Relaxed structures from a DFT study of Cu on Zr's site in ZrO2 (P21/c)

They can include metastable forms, forms that only their symmetry keeps from distorting, and reference structures, such as a clean host or a free molecule. Many lattices were held, and may come from another functional. Learned potentials proposed many of the starting structures, and made any amorphous part.

A supercell with the defect (1 Cu, 96 O and 47 Zr atoms, charge -2, net moment 1 μB), relaxed in HSE06:
144
Lattice="-4.2917 -10.4497 -5.2508 4.2917 -10.4497 5.2508 -11.1685 5.2249 5.2802" pbc="T T T"
Zr -3.371 -10.236 -3.713
O -4.929 -9.093 -2.764
O -4.484 -11.791 -2.496
O -4.499 -6.503 -2.54
O -2.623 -14.794 -1.84
O -7.776 -9.554 -1.815
O -2.591 -9.627 -1.846
O -2.62 -4.324 -1.83
Cu -3.518 -7.968 -1.681
Zr -6.004 -10.602 -1.473
Zr -6.035 -5.476 -1.489
Zr -3.814 -13.286 -1.098
Zr -8.966 -8.063 -1.078
O -2.063 -6.992 -0.856
O -2.104 -17.388 -0.791
O -2.08 -12.207 -0.8
O -7.236 -12.146 -0.774
O -12.41 -6.956 -0.786
O -7.283 -6.947 -0.788
O -0.215 -19.633 -0.136
O -5.38 -14.412 -0.117
O -0.218 -14.421 -0.129
O -10.55 -9.189 -0.113
O -0.215 -9.197 -0.124
O -10.529 -3.956 -0.112
O -0.237 -3.963 -0.118
O -5.382 -3.89 -0.134
O -5.563 -9.282 0.028
O -4.879 -11.755 0.128
O -10.093 -6.491 0.14
O -5.055 -6.363 0.197
O -3.041 -13.981 0.792
O -8.253 -8.699 0.832
O -13.351 -3.503 0.819
O -8.203 -3.506 0.814
O -3.058 -3.485 0.801
O -3.042 -8.773 0.951
Zr -1.332 -18.061 1.112
Zr -6.474 -12.826 1.108
Zr -1.342 -12.835 1.11
Zr -1.446 -7.653 1.05
Zr -11.642 -7.629 1.117
Zr -6.437 -7.638 1.078
Zr -11.637 -2.39 1.12
Zr -6.484 -2.387 1.106
Zr -1.347 -2.375 1.116
Zr -4.235 -15.457 1.541
Zr 0.896 -15.453 1.526
Zr -9.388 -10.217 1.545
Zr -4.259 -10.191 1.515
Zr 0.9 -10.22 1.528
Zr -4.263 -4.996 1.522
Zr 0.886 -5.023 1.518
Zr -4.226 0.227 1.54
Zr -9.381 -5.017 1.555
O -12.826 -6.14 1.835
O -2.532 -6.082 1.818
O -7.683 -0.886 1.844
O -2.522 -0.877 1.839
O -2.548 -16.594 1.853
O -2.534 -11.372 1.854
O -7.685 -11.337 1.853
O -7.692 -6.126 1.866
O -5.806 -14.34 2.511
O -0.655 -14.314 2.501
O -10.967 -9.113 2.524
O -0.649 -9.112 2.511
O -10.953 -3.881 2.522
O -5.812 -3.876 2.512
O -0.66 -3.876 2.507
O -5.812 1.34 2.512
O -5.817 -9.094 2.583
O -5.367 -17.024 2.764
O -10.513 -11.799 2.768
O -5.373 -11.81 2.768
O -0.19 -11.783 2.758
O -10.501 -6.579 2.771
O -5.345 -6.569 2.788
O -0.211 -6.564 2.755
O -10.505 -1.344 2.763
O -5.352 -1.344 2.763
O -8.636 -14.786 3.441
O -3.476 -14.785 3.433
O 1.685 -9.539 3.415
O -8.632 -4.329 3.445
O -3.48 -4.325 3.448
O -8.64 0.883 3.447
O -8.643 -9.566 3.456
O -3.513 -9.599 3.496
Zr -6.922 -15.9 3.743
Zr -12.08 -10.676 3.745
Zr -6.912 -10.668 3.747
Zr -1.78 -10.665 3.73
Zr -6.919 -5.457 3.734
Zr -12.092 -5.446 3.746
Zr -1.769 -5.449 3.725
Zr -6.921 -0.226 3.739
Zr -12.092 -0.249 3.762
Zr 0.479 -13.274 4.147
Zr 0.469 -8.053 4.144
Zr -9.828 -13.282 4.174
Zr -4.667 -13.294 4.16
Zr -9.83 -8.057 4.18
Zr -4.681 -8.067 4.176
Zr -9.842 -2.833 4.18
Zr -4.651 -2.823 4.168
Zr -9.841 2.381 4.183
O -8.11 -12.176 4.474
O -2.962 -12.176 4.474
O 2.194 -12.154 4.463
O -2.955 -6.954 4.46
O -8.116 -6.943 4.489
O -8.112 -1.724 4.472
O -1.091 -9.165 5.135
O -6.225 -3.953 5.141
O -6.25 -9.183 5.174
O -10.935 -11.728 5.389
O -5.784 -11.716 5.394
O -0.635 -11.692 5.384
O -10.936 -6.503 5.416
O -5.791 -6.492 5.406
O -0.632 -6.494 5.386
O -10.931 -1.27 5.389
O -5.784 -1.264 5.392
O -10.938 3.946 5.405
O 1.244 -8.731 6.044
O -9.068 -8.716 6.079
O -3.921 -8.713 6.088
O -9.055 -3.512 6.064
O -3.906 -3.491 6.07
O -9.07 1.704 6.066
Zr -7.357 -7.612 6.385
Zr -2.194 -7.617 6.364
Zr -7.349 -2.391 6.365
Zr -5.112 -10.224 6.804
Zr -5.102 -4.997 6.79
O -8.54 -11.333 7.088
O -8.546 -6.113 7.116
O -3.389 -6.107 7.089
O -8.55 -0.903 7.101
O -6.667 -9.096 7.786
O -6.665 -3.88 7.768
O -6.217 -6.562 8.03
Zr -7.78 -5.443 9.006
